Relaxed structures from a DFT study of a neutral Sb atom on P's site in H-covered InP(001)-2×2

They can include metastable forms and reference structures, such as a clean host or a free molecule. Learned potentials proposed many of the starting structures, and made any amorphous part.

A slab (H16In56P63Sb), relaxed in r2SCAN+rVV10 with the first 28 atoms held:
136
Lattice="11.7716 0 0 0 11.7716 0 0 0 35" pbc="T T F"
H 0.703 0.703 6
H 6.588 0.703 6
H 2.24 2.24 6
H 8.126 2.24 6
H 5.183 5.183 6
H 11.069 5.183 6
H 0.703 6.588 6
H 6.588 6.588 6
H 2.24 8.126 6
H 8.126 8.126 6
H 5.183 11.069 6
H 11.069 11.069 6
P 1.472 1.472 6.929
P 7.357 1.472 6.929
P 4.414 4.414 6.929
P 10.3 4.414 6.929
P 1.472 7.357 6.929
P 7.357 7.357 6.929
P 4.414 10.3 6.929
P 10.3 10.3 6.929
In 2.943 0 8.4
In 8.829 0 8.4
In 0 2.943 8.4
In 5.886 2.943 8.4
In 2.943 5.886 8.4
In 8.829 5.886 8.4
In 0 8.829 8.4
In 5.886 8.829 8.4
P 4.409 1.506 9.873
P 10.288 1.512 9.873
P 1.506 4.409 9.872
P 7.398 4.403 9.872
P 4.403 7.398 9.873
P 10.295 7.391 9.873
P 1.512 10.288 9.872
P 7.391 10.295 9.872
In 0.032 0.032 11.302
In 5.918 0.032 11.322
In 0.033 5.918 11.322
In 5.918 5.917 11.302
In 3.009 3.01 11.371
In 8.895 3.01 11.39
In 3.01 8.896 11.39
In 8.895 8.895 11.371
P 1.508 1.508 12.781
P 7.394 1.508 12.81
P 4.475 4.475 12.826
P 1.508 7.394 12.81
P 7.394 7.394 12.782
P 10.361 10.361 12.825
P 10.362 4.476 12.853
P 4.475 10.362 12.853
In 8.877 0.046 14.289
In 2.971 0.067 14.288
In 0.065 2.97 14.289
In 5.93 2.988 14.289
In 2.991 5.933 14.289
In 8.858 5.953 14.289
In 0.045 8.876 14.289
In 5.95 8.856 14.289
P 4.44 1.538 15.763
P 10.363 1.503 15.762
P 1.539 4.44 15.759
P 7.39 4.475 15.756
P 4.475 7.39 15.762
P 10.327 7.425 15.763
P 7.425 10.326 15.759
P 1.502 10.363 15.758
In 5.931 0.041 17.181
In 8.878 2.994 17.188
In 0.048 5.93 17.181
In 2.99 8.882 17.189
In 0.046 0.043 17.275
In 2.991 2.994 17.284
In 5.933 5.928 17.27
In 8.877 8.881 17.284
P 7.402 1.517 18.634
P 10.349 4.464 18.641
P 1.519 7.404 18.638
P 4.462 10.348 18.645
P 1.516 1.518 18.765
P 4.466 4.464 18.768
P 7.402 7.4 18.761
P 10.349 10.35 18.772
In 3.039 0.014 20.177
In 8.834 0.098 20.175
In 5.974 2.942 20.173
In 0 3.029 20.175
In 8.921 5.895 20.173
In 2.961 5.988 20.173
In 0.083 8.824 20.176
In 5.881 8.903 20.173
P 7.477 4.389 21.637
P 1.454 4.539 21.624
P 1.597 10.269 21.63
P 7.327 10.413 21.624
P 4.534 1.455 21.658
P 10.264 1.602 21.656
P 10.411 7.332 21.658
P 4.399 7.467 21.673
In 0.052 0.041 22.898
In 2.994 3.02 22.927
In 5.951 5.914 22.949
In 8.847 8.873 22.928
In 5.942 0.026 23.28
In 8.856 3.011 23.307
In 0.068 5.924 23.28
In 2.981 8.886 23.3
P 1.514 1.524 24.292
P 10.341 10.352 24.293
P 4.472 4.458 24.363
P 7.408 7.394 24.362
P 7.399 1.497 24.845
P 10.369 4.467 24.846
P 1.512 7.403 24.846
P 4.464 10.354 24.847
In 2.893 0.284 26.017
In 0.122 2.734 26.033
In 11.584 8.974 26.018
In 9.132 11.744 26.033
In 5.625 2.941 26.057
In 3.23 5.879 26.073
In 8.926 6.242 26.057
In 5.987 8.635 26.073
P 2.266 3.695 27.219
P 8.171 9.6 27.219
P 0.756 11.11 27.198
Sb 6.68 5.187 27.477
P 10.97 0.897 27.563
P 3.776 2.089 27.59
P 9.778 8.09 27.59
P 4.886 6.98 27.671
H 1.096 10.77 28.529
H 1.918 4.009 28.554
H 7.857 9.948 28.555
H 6.971 4.893 29.127

A slab (H16In56P63Sb), relaxed in r2SCAN+rVV10 with the first 28 atoms held:
136
Lattice="11.7716 0 0 0 11.7716 0 0 0 35" pbc="T T F"
H 0.703 0.703 6
H 6.588 0.703 6
H 2.24 2.24 6
H 8.126 2.24 6
H 5.183 5.183 6
H 11.069 5.183 6
H 0.703 6.588 6
H 6.588 6.588 6
H 2.24 8.126 6
H 8.126 8.126 6
H 5.183 11.069 6
H 11.069 11.069 6
P 1.472 1.472 6.929
P 7.357 1.472 6.929
P 4.414 4.414 6.929
P 10.3 4.414 6.929
P 1.472 7.357 6.929
P 7.357 7.357 6.929
P 4.414 10.3 6.929
P 10.3 10.3 6.929
In 2.943 0 8.4
In 8.829 0 8.4
In 0 2.943 8.4
In 5.886 2.943 8.4
In 2.943 5.886 8.4
In 8.829 5.886 8.4
In 0 8.829 8.4
In 5.886 8.829 8.4
P 4.409 1.505 9.873
P 10.288 1.512 9.872
P 1.506 4.409 9.872
P 7.398 4.403 9.872
P 4.403 7.398 9.872
P 10.295 7.391 9.873
P 1.512 10.288 9.872
P 7.391 10.295 9.872
In 0.032 0.032 11.302
In 5.918 0.032 11.322
In 0.032 5.918 11.322
In 5.918 5.918 11.302
In 3.009 3.009 11.371
In 8.895 3.009 11.389
In 3.009 8.895 11.39
In 8.895 8.895 11.371
P 1.508 1.508 12.781
P 7.395 1.508 12.81
P 4.475 4.476 12.826
P 1.508 7.394 12.81
P 7.394 7.394 12.782
P 10.361 10.361 12.825
P 10.361 4.475 12.853
P 4.475 10.361 12.853
In 8.877 0.046 14.289
In 2.971 0.066 14.288
In 0.065 2.969 14.289
In 5.931 2.989 14.289
In 2.99 5.932 14.29
In 8.857 5.951 14.288
In 0.045 8.875 14.289
In 5.95 8.856 14.289
P 4.44 1.539 15.762
P 10.363 1.502 15.763
P 1.539 4.439 15.759
P 7.39 4.475 15.758
P 4.474 7.39 15.762
P 10.326 7.424 15.762
P 7.426 10.326 15.759
P 1.502 10.363 15.758
In 5.932 0.043 17.18
In 8.879 2.993 17.189
In 0.045 5.928 17.18
In 2.989 8.882 17.19
In 0.046 0.042 17.276
In 2.992 2.994 17.283
In 5.931 5.929 17.27
In 8.877 8.879 17.283
P 7.403 1.517 18.637
P 10.349 4.463 18.644
P 1.515 7.402 18.635
P 4.463 10.35 18.642
P 1.518 1.516 18.765
P 4.465 4.464 18.768
P 7.401 7.401 18.761
P 10.349 10.347 18.772
In 3.042 0.014 20.178
In 8.835 0.094 20.175
In 5.975 2.945 20.173
In 0.003 3.028 20.175
In 8.918 5.894 20.174
In 2.955 5.986 20.171
In 0.083 8.821 20.177
In 5.883 8.908 20.172
P 7.473 4.392 21.641
P 1.454 4.536 21.63
P 1.603 10.262 21.628
P 7.329 10.412 21.63
P 4.536 1.457 21.658
P 10.271 1.595 21.653
P 10.408 7.33 21.658
P 4.391 7.475 21.662
In 0.06 0.033 22.895
In 2.996 3.018 22.934
In 5.939 5.926 22.938
In 8.848 8.871 22.934
In 5.947 0.034 23.283
In 8.862 3.004 23.298
In 0.059 5.918 23.283
In 2.983 8.883 23.305
P 1.52 1.514 24.294
P 10.351 10.346 24.295
P 4.464 4.478 24.359
P 7.387 7.401 24.358
P 7.407 1.504 24.844
P 10.361 4.458 24.845
P 1.505 7.399 24.846
P 4.467 10.36 24.847
In 2.918 0.302 26.027
In 0.107 2.712 26.023
In 5.685 3.027 26.049
In 8.839 6.181 26.049
In 11.563 8.948 26.027
In 9.152 11.759 26.024
In 3.181 5.845 26.079
In 6.02 8.684 26.078
P 2.239 3.668 27.204
P 8.197 9.627 27.205
P 0.768 11.098 27.199
P 6.827 5.038 27.266
P 10.98 0.886 27.569
P 3.821 2.134 27.573
P 9.731 8.045 27.573
Sb 5.069 6.796 27.956
H 1.903 4.002 28.538
H 7.252 4.614 28.549
H 7.861 9.962 28.538
H 1.103 10.762 28.532

A slab (H16In56P63Sb), relaxed in r2SCAN+rVV10 with the first 28 atoms held:
136
Lattice="11.7716 0 0 0 11.7716 0 0 0 35" pbc="T T F"
H 0.703 0.703 6
H 6.588 0.703 6
H 2.24 2.24 6
H 8.126 2.24 6
H 5.183 5.183 6
H 11.069 5.183 6
H 0.703 6.588 6
H 6.588 6.588 6
H 2.24 8.126 6
H 8.126 8.126 6
H 5.183 11.069 6
H 11.069 11.069 6
P 1.472 1.472 6.929
P 7.357 1.472 6.929
P 4.414 4.414 6.929
P 10.3 4.414 6.929
P 1.472 7.357 6.929
P 7.357 7.357 6.929
P 4.414 10.3 6.929
P 10.3 10.3 6.929
In 2.943 0 8.4
In 8.829 0 8.4
In 0 2.943 8.4
In 5.886 2.943 8.4
In 2.943 5.886 8.4
In 8.829 5.886 8.4
In 0 8.829 8.4
In 5.886 8.829 8.4
P 4.41 1.504 9.872
P 10.288 1.513 9.873
P 1.504 4.41 9.872
P 7.399 4.402 9.872
P 4.402 7.399 9.872
P 10.296 7.39 9.873
P 1.513 10.288 9.872
P 7.39 10.296 9.873
In 0.033 0.032 11.3
In 5.918 0.032 11.325
In 0.032 5.918 11.325
In 5.92 5.92 11.299
In 3.007 3.007 11.368
In 8.895 3.01 11.392
In 3.01 8.896 11.392
In 8.894 8.894 11.369
P 1.507 1.507 12.782
P 7.394 1.51 12.813
P 4.475 4.475 12.814
P 1.509 7.394 12.813
P 7.394 7.395 12.782
P 10.361 10.361 12.82
P 10.361 4.475 12.858
P 4.475 10.361 12.858
In 8.879 0.044 14.287
In 2.969 0.066 14.292
In 0.065 2.968 14.292
In 5.925 2.995 14.284
In 2.997 5.927 14.284
In 8.857 5.954 14.292
In 0.043 8.878 14.287
In 5.953 8.855 14.292
P 4.436 1.548 15.76
P 10.362 1.498 15.764
P 1.548 4.435 15.757
P 7.379 4.481 15.757
P 4.481 7.38 15.761
P 10.326 7.429 15.764
P 7.43 10.326 15.76
P 1.498 10.362 15.761
In 5.937 0.057 17.168
In 8.864 2.99 17.177
In 0.059 5.933 17.168
In 2.986 8.866 17.177
In 0.043 0.04 17.284
In 2.988 2.991 17.297
In 5.935 5.932 17.29
In 8.88 8.883 17.291
P 7.401 1.52 18.642
P 10.349 4.463 18.604
P 1.519 7.4 18.642
P 4.463 10.349 18.602
P 1.511 1.512 18.78
P 4.463 4.463 18.785
P 7.409 7.409 18.78
P 10.349 10.349 18.789
In 8.832 0.104 20.19
In 5.971 2.942 20.19
In 11.731 3.026 20.16
In 8.964 5.898 20.16
In 2.952 5.981 20.19
In 0.091 8.819 20.19
In 5.886 8.953 20.158
In 3.037 11.742 20.158
P 4.539 1.396 21.635
P 7.528 4.383 21.612
P 1.395 4.54 21.612
P 4.384 7.527 21.635
P 10.262 1.597 21.683
P 10.432 7.327 21.683
P 1.599 10.259 21.654
P 7.325 10.435 21.654
In 2.861 2.876 22.808
In 6.062 6.047 22.807
In 0.041 0.018 22.928
In 8.883 8.905 22.929
In 5.942 0.04 23.343
In 8.856 3.008 23.345
In 0.067 5.915 23.344
In 2.981 8.883 23.343
P 1.488 1.48 24.346
Sb 4.462 4.462 24.312
P 7.435 7.443 24.345
P 10.347 10.348 24.337
P 7.414 1.508 24.925
P 10.347 4.462 24.901
P 1.509 7.415 24.925
P 4.461 10.348 24.9
In 2.918 0.305 26.085
In 0.125 2.734 26.081
In 8.797 6.189 26.081
In 6.004 8.618 26.085
In 11.548 8.952 26.072
In 9.146 11.744 26.072
In 5.727 2.988 26.249
In 3.196 5.935 26.249
P 8.161 9.599 27.242
P 0.762 11.096 27.242
P 2.252 3.698 27.324
P 6.67 5.226 27.324
P 10.979 0.888 27.609
P 9.715 8.035 27.609
P 3.793 2.106 27.694
P 5.13 6.817 27.694
H 7.828 9.934 28.576
H 1.095 10.76 28.576
H 1.852 3.93 28.662
H 7.071 4.994 28.662

A slab (H16In56P63Sb), relaxed in r2SCAN+rVV10 with the first 28 atoms held:
136
Lattice="11.7716 0 0 0 11.7716 0 0 0 35" pbc="T T F"
H 0.703 0.703 6
H 6.588 0.703 6
H 2.24 2.24 6
H 8.126 2.24 6
H 5.183 5.183 6
H 11.069 5.183 6
H 0.703 6.588 6
H 6.588 6.588 6
H 2.24 8.126 6
H 8.126 8.126 6
H 5.183 11.069 6
H 11.069 11.069 6
P 1.472 1.472 6.929
P 7.357 1.472 6.929
P 4.414 4.414 6.929
P 10.3 4.414 6.929
P 1.472 7.357 6.929
P 7.357 7.357 6.929
P 4.414 10.3 6.929
P 10.3 10.3 6.929
In 2.943 0 8.4
In 8.829 0 8.4
In 0 2.943 8.4
In 5.886 2.943 8.4
In 2.943 5.886 8.4
In 8.829 5.886 8.4
In 0 8.829 8.4
In 5.886 8.829 8.4
P 4.409 1.506 9.872
P 10.289 1.512 9.872
P 1.506 4.409 9.872
P 7.398 4.403 9.872
P 4.403 7.398 9.873
P 10.295 7.392 9.873
P 1.512 10.289 9.872
P 7.392 10.294 9.872
In 0.032 0.032 11.303
In 5.917 0.031 11.32
In 0.032 5.917 11.321
In 5.918 5.918 11.303
In 3.009 3.009 11.372
In 8.896 3.011 11.388
In 3.01 8.896 11.389
In 8.895 8.895 11.372
P 1.508 1.508 12.784
P 7.394 1.509 12.804
P 4.476 4.475 12.826
P 1.509 7.394 12.807
P 7.394 7.394 12.784
P 10.361 10.362 12.826
P 10.362 4.475 12.854
P 4.475 10.361 12.854
In 8.874 0.049 14.286
In 2.971 0.065 14.291
In 0.064 2.97 14.291
In 5.934 2.987 14.286
In 2.99 5.934 14.288
In 8.858 5.952 14.291
In 0.046 8.874 14.288
In 5.949 8.855 14.291
P 4.445 1.537 15.761
P 10.357 1.505 15.762
P 1.539 4.443 15.759
P 7.391 4.472 15.758
P 4.473 7.389 15.763
P 10.329 7.424 15.763
P 7.423 10.33 15.758
P 1.503 10.359 15.759
In 5.93 0.04 17.188
In 8.879 2.997 17.196
In 0.047 5.929 17.186
In 2.99 8.879 17.194
In 0.039 0.039 17.269
In 2.999 2.998 17.276
In 5.929 5.922 17.269
In 8.88 8.886 17.276
P 7.403 1.517 18.642
P 1.517 7.403 18.646
P 1.517 1.517 18.741
P 10.351 4.466 18.652
P 7.403 7.403 18.743
P 4.461 10.346 18.652
P 4.463 4.464 18.775
P 10.349 10.347 18.775
In 3.018 0.014 20.165
In 8.836 0.097 20.18
In 5.972 2.94 20.18
In 0.019 3.023 20.165
In 8.921 5.918 20.167
In 2.953 5.984 20.186
In 0.084 8.825 20.186
In 5.888 8.891 20.167
P 4.505 1.454 21.646
P 10.303 1.583 21.646
P 7.472 4.415 21.621
P 1.449 4.531 21.643
P 1.588 10.277 21.643
P 7.337 10.392 21.621
P 10.417 7.334 21.674
P 4.391 7.475 21.674
In 0.055 0.029 22.954
In 2.982 3.008 22.955
In 5.934 5.918 22.955
In 8.875 8.891 22.956
In 8.946 3.081 23.233
In 5.863 11.727 23.232
In 0.07 5.922 23.307
In 2.968 8.886 23.307
P 1.518 1.518 24.342
P 7.404 7.404 24.34
P 4.438 4.484 24.373
P 10.372 10.325 24.373
P 10.372 4.473 24.876
P 1.518 7.404 24.852
P 4.436 10.336 24.876
Sb 7.404 1.518 24.983
In 2.94 0.331 26.074
In 0.097 2.706 26.074
In 3.214 5.908 26.076
In 8.793 6.164 26.062
In 6.016 8.644 26.062
In 11.594 8.9 26.076
In 5.551 3.178 26.243
In 9.257 11.63 26.243
P 2.183 3.774 27.249
P 0.854 11.034 27.249
P 6.602 5.31 27.307
P 8.207 9.498 27.307
P 5.033 6.866 27.614
P 9.775 7.942 27.614
P 11.103 0.837 27.685
P 3.706 2.2 27.685
H 1.799 4.12 28.567
H 6.946 5.014 28.648
H 7.863 9.794 28.648
H 1.238 10.689 28.567

A slab (H16In56P63Sb), relaxed in r2SCAN+rVV10 with the first 28 atoms held:
136
Lattice="11.7716 0 0 0 11.7716 0 0 0 35" pbc="T T F"
H 0.703 0.703 6
H 6.588 0.703 6
H 2.24 2.24 6
H 8.126 2.24 6
H 5.183 5.183 6
H 11.069 5.183 6
H 0.703 6.588 6
H 6.588 6.588 6
H 2.24 8.126 6
H 8.126 8.126 6
H 5.183 11.069 6
H 11.069 11.069 6
P 1.472 1.472 6.929
P 7.357 1.472 6.929
P 4.414 4.414 6.929
P 10.3 4.414 6.929
P 1.472 7.357 6.929
P 7.357 7.357 6.929
P 4.414 10.3 6.929
P 10.3 10.3 6.929
In 2.943 0 8.4
In 8.829 0 8.4
In 0 2.943 8.4
In 5.886 2.943 8.4
In 2.943 5.886 8.4
In 8.829 5.886 8.4
In 0 8.829 8.4
In 5.886 8.829 8.4
P 4.409 1.505 9.873
P 10.288 1.512 9.873
P 1.505 4.41 9.874
P 7.398 4.402 9.867
P 4.403 7.397 9.873
P 10.295 7.392 9.874
P 1.512 10.288 9.87
P 7.391 10.295 9.874
In 0.033 0.031 11.3
In 5.917 0.032 11.325
In 0.033 5.919 11.325
In 5.921 5.914 11.297
In 3.008 3.008 11.373
In 8.893 3.012 11.387
In 3.008 8.896 11.388
In 8.896 8.896 11.373
P 1.506 1.505 12.782
P 7.392 1.515 12.81
P 4.482 4.473 12.822
P 1.51 7.398 12.812
P 7.396 7.387 12.779
P 10.364 10.363 12.826
P 10.355 4.478 12.853
P 4.472 10.36 12.855
In 2.967 0.064 14.294
In 8.881 0.057 14.283
In 0.054 2.966 14.282
In 5.929 2.989 14.299
In 3.003 5.936 14.281
In 8.858 5.954 14.298
In 5.947 8.843 14.28
In 0.047 8.879 14.294
P 1.542 4.439 15.729
P 7.426 10.322 15.729
P 4.436 1.535 15.769
P 10.36 1.505 15.772
P 7.388 4.477 15.77
P 4.478 7.387 15.772
P 10.329 7.429 15.77
P 1.502 10.363 15.773
In 5.929 0.013 17.161
In 8.873 2.998 17.204
In 0.075 5.93 17.161
In 2.993 8.878 17.202
In 0.042 0.046 17.29
In 2.962 2.992 17.271
In 5.933 5.927 17.291
In 8.879 8.909 17.27
P 7.405 1.472 18.616
P 10.393 4.461 18.623
P 1.516 7.404 18.651
P 4.461 10.35 18.658
P 1.511 1.519 18.785
P 4.424 4.462 18.757
P 7.403 7.442 18.75
P 10.347 10.354 18.792
In 5.861 2.827 20.093
In 9.036 6.008 20.093
In 8.836 0.102 20.21
In 11.766 3.027 20.211
In 2.94 5.982 20.202
In 0.103 8.845 20.198
In 5.887 8.922 20.202
In 3.018 11.765 20.198
P 4.5 1.407 21.701
P 10.298 1.568 21.709
Sb 7.496 4.369 21.67
P 1.442 4.534 21.67
P 10.458 7.365 21.701
P 4.339 7.527 21.681
P 1.594 10.271 21.675
P 7.331 10.424 21.67
In 0.071 0.022 22.972
In 2.976 2.997 22.961
In 5.831 6.034 23.045
In 8.87 8.89 22.961
In 5.952 0.028 23.349
In 0.065 5.912 23.349
In 2.961 8.905 23.361
In 8.97 2.896 23.487
P 1.517 1.522 24.374
P 4.421 4.464 24.395
P 7.401 7.444 24.393
P 10.343 10.348 24.375
P 1.518 7.398 24.918
P 4.467 10.347 24.919
P 7.405 1.468 24.97
P 10.397 4.46 24.97
In 2.929 0.306 26.097
In 0.15 2.724 26.147
In 5.68 3.063 26.099
In 3.223 5.854 26.138
In 8.802 6.186 26.098
In 6.012 8.641 26.137
In 11.56 8.936 26.097
In 9.141 11.715 26.148
P 2.29 3.69 27.323
P 6.648 5.217 27.266
P 8.175 9.575 27.323
P 0.784 11.082 27.267
P 3.857 2.13 27.643
P 5.089 6.776 27.638
P 9.735 8.009 27.642
P 10.998 0.867 27.655
H 6.987 4.878 28.598
H 1.128 10.737 28.596
H 1.956 3.993 28.664
H 7.872 9.909 28.664

A slab (H16In56P63Sb), relaxed in r2SCAN+rVV10 with the first 28 atoms held:
136
Lattice="11.7716 0 0 0 11.7716 0 0 0 35" pbc="T T F"
H 0.703 0.703 6
H 6.588 0.703 6
H 2.24 2.24 6
H 8.126 2.24 6
H 5.183 5.183 6
H 11.069 5.183 6
H 0.703 6.588 6
H 6.588 6.588 6
H 2.24 8.126 6
H 8.126 8.126 6
H 5.183 11.069 6
H 11.069 11.069 6
P 1.472 1.472 6.929
P 7.357 1.472 6.929
P 4.414 4.414 6.929
P 10.3 4.414 6.929
P 1.472 7.357 6.929
P 7.357 7.357 6.929
P 4.414 10.3 6.929
P 10.3 10.3 6.929
In 2.943 0 8.4
In 8.829 0 8.4
In 0 2.943 8.4
In 5.886 2.943 8.4
In 2.943 5.886 8.4
In 8.829 5.886 8.4
In 0 8.829 8.4
In 5.886 8.829 8.4
P 4.41 1.505 9.875
P 10.288 1.512 9.87
P 1.505 4.409 9.873
P 7.398 4.403 9.873
P 4.402 7.398 9.868
P 10.296 7.391 9.875
P 1.513 10.288 9.873
P 7.392 10.295 9.873
In 0.031 0.033 11.3
In 5.92 0.032 11.325
In 0.032 5.917 11.325
In 5.915 5.92 11.297
In 3.008 3.008 11.373
In 8.896 3.009 11.388
In 3.012 8.893 11.387
In 8.896 8.896 11.373
P 1.505 1.506 12.782
P 7.397 1.51 12.812
P 4.473 4.482 12.822
P 1.515 7.392 12.81
P 7.387 7.396 12.779
P 10.363 10.364 12.826
P 10.36 4.472 12.855
P 4.478 10.355 12.853
In 8.88 0.048 14.294
In 2.967 0.056 14.282
In 0.062 2.966 14.293
In 5.935 3.002 14.281
In 2.99 5.93 14.298
In 8.845 5.948 14.281
In 0.055 8.879 14.283
In 5.953 8.856 14.298
P 4.439 1.542 15.733
P 10.323 7.426 15.733
P 10.363 1.502 15.776
P 1.536 4.435 15.766
P 7.387 4.478 15.768
P 4.478 7.387 15.773
P 7.429 10.329 15.766
P 1.505 10.36 15.768
In 5.933 0.071 17.162
In 8.876 2.995 17.202
In 0.017 5.926 17.162
In 2.995 8.876 17.203
In 0.049 0.04 17.29
In 2.989 2.966 17.271
In 5.93 5.93 17.29
In 8.906 8.882 17.271
P 1.474 7.405 18.615
P 4.461 10.391 18.623
P 7.405 1.515 18.651
P 10.35 4.46 18.658
P 1.518 1.512 18.786
P 4.462 4.425 18.757
P 7.441 7.403 18.75
P 10.354 10.348 18.792
In 2.842 5.877 20.095
In 5.992 9.021 20.095
In 3.038 0.006 20.209
In 8.856 0.114 20.199
In 5.971 2.929 20.2
In 11.754 3.007 20.199
In 8.934 5.897 20.201
In 0.091 8.825 20.209
P 4.534 1.442 21.693
P 10.272 1.593 21.703
P 7.53 4.335 21.653
P 1.407 4.502 21.675
P 10.424 7.332 21.693
Sb 4.371 7.495 21.708
P 1.568 10.297 21.683
P 7.364 10.459 21.676
In 0.04 0.053 22.973
In 2.979 2.994 22.958
In 6.057 5.807 23.046
In 8.873 8.887 22.958
In 5.938 0.039 23.348
In 0.054 5.927 23.348
In 8.88 2.986 23.363
In 2.864 9.002 23.489
P 1.525 1.517 24.375
P 4.466 4.42 24.391
P 7.445 7.399 24.389
P 10.349 10.34 24.376
P 7.395 1.519 24.92
P 10.347 4.47 24.921
P 1.47 7.405 24.967
P 4.461 10.395 24.968
In 2.914 0.339 26.148
In 0.117 2.741 26.096
In 5.661 3.037 26.141
In 3.25 5.865 26.09
In 8.828 6.205 26.14
In 6 8.614 26.089
In 11.527 8.952 26.148
In 9.124 11.749 26.097
P 2.257 3.73 27.278
P 6.656 5.21 27.269
P 8.135 9.608 27.278
P 0.752 11.113 27.284
P 10.962 0.904 27.627
P 5.092 6.773 27.622
P 3.807 2.172 27.692
P 9.694 8.059 27.691
H 1.91 4.09 28.603
H 6.978 4.888 28.609
H 7.776 9.955 28.603
H 1.076 10.789 28.624

A slab (H16In56P63Sb), relaxed in r2SCAN+rVV10 with the first 28 atoms held:
136
Lattice="11.7716 0 0 0 11.7716 0 0 0 35" pbc="T T F"
H 0.703 0.703 6
H 6.588 0.703 6
H 2.24 2.24 6
H 8.126 2.24 6
H 5.183 5.183 6
H 11.069 5.183 6
H 0.703 6.588 6
H 6.588 6.588 6
H 2.24 8.126 6
H 8.126 8.126 6
H 5.183 11.069 6
H 11.069 11.069 6
P 1.472 1.472 6.929
P 7.357 1.472 6.929
P 4.414 4.414 6.929
P 10.3 4.414 6.929
P 1.472 7.357 6.929
P 7.357 7.357 6.929
P 4.414 10.3 6.929
P 10.3 10.3 6.929
In 2.943 0 8.4
In 8.829 0 8.4
In 0 2.943 8.4
In 5.886 2.943 8.4
In 2.943 5.886 8.4
In 8.829 5.886 8.4
In 0 8.829 8.4
In 5.886 8.829 8.4
P 4.407 1.51 9.872
P 10.288 1.51 9.873
P 1.51 4.407 9.872
P 7.393 4.405 9.872
P 4.405 7.393 9.872
P 10.296 7.393 9.873
P 1.51 10.288 9.873
P 7.393 10.296 9.873
In 0.03 0.029 11.306
In 5.921 0.041 11.316
In 0.042 5.921 11.316
In 5.92 5.919 11.311
In 3.007 3.008 11.379
In 8.885 3.006 11.384
In 3.006 8.886 11.384
In 8.898 8.898 11.374
P 1.504 1.504 12.788
P 7.392 1.51 12.819
P 4.475 4.475 12.835
P 10.361 4.475 12.828
P 1.51 7.392 12.819
P 7.398 7.398 12.789
P 4.475 10.361 12.828
P 10.361 10.361 12.837
In 2.969 0.04 14.276
In 8.875 0.048 14.303
In 0.038 2.968 14.275
In 5.928 2.992 14.303
In 2.993 5.93 14.303
In 8.883 5.954 14.275
In 0.047 8.873 14.303
In 5.952 8.882 14.276
P 4.441 1.501 15.747
P 1.501 4.44 15.744
P 7.427 4.476 15.744
P 4.476 7.427 15.747
P 10.36 1.503 15.78
P 10.329 7.424 15.78
P 7.424 10.328 15.777
P 1.503 10.36 15.777
In 5.931 0.04 17.211
In 2.887 2.89 17.21
In 8.88 2.995 17.219
In 0.043 5.928 17.211
In 6.036 6.033 17.202
In 2.992 8.883 17.219
In 0.029 0.026 17.297
In 8.894 8.896 17.304
P 7.44 1.48 18.67
P 10.349 4.463 18.679
P 1.48 7.44 18.67
P 4.463 10.348 18.679
P 1.482 1.482 18.806
Sb 4.463 4.463 18.834
P 7.438 7.438 18.805
P 10.348 10.348 18.808
In 3.038 0.004 20.22
In 8.856 0.078 20.23
In 11.764 3.027 20.22
In 8.93 5.896 20.219
In 0.066 8.844 20.23
In 5.885 8.919 20.22
In 6.091 2.818 20.338
In 2.831 6.104 20.338
P 10.273 1.594 21.718
P 7.525 4.386 21.727
P 1.398 4.536 21.728
P 10.421 7.328 21.718
P 1.595 10.272 21.692
P 7.328 10.422 21.692
P 4.534 1.397 21.755
P 4.388 7.525 21.755
In 0.059 0.041 22.978
In 2.983 3.001 22.97
In 5.939 5.921 22.969
In 8.863 8.881 22.978
In 5.946 0.003 23.394
In 8.892 3.004 23.394
In 0.03 5.918 23.394
In 2.977 8.919 23.394
P 1.522 1.522 24.378
P 4.461 4.461 24.369
P 7.401 7.4 24.378
P 10.347 10.347 24.373
P 7.409 1.514 24.928
P 1.514 7.408 24.928
P 10.347 4.461 24.97
P 4.461 10.347 24.968
In 2.919 0.315 26.122
In 0.127 2.729 26.123
In 5.677 3.059 26.101
In 3.246 5.864 26.101
In 8.796 6.193 26.123
In 6.004 8.607 26.122
In 11.558 8.948 26.11
In 9.136 11.746 26.11
P 2.277 3.714 27.279
P 6.646 5.208 27.28
P 8.155 9.596 27.28
P 0.767 11.098 27.28
P 10.978 0.884 27.646
P 3.838 2.157 27.645
P 5.084 6.765 27.645
P 9.716 8.038 27.645
H 1.949 4.057 28.613
H 6.974 4.865 28.613
H 7.823 9.934 28.613
H 1.099 10.759 28.613
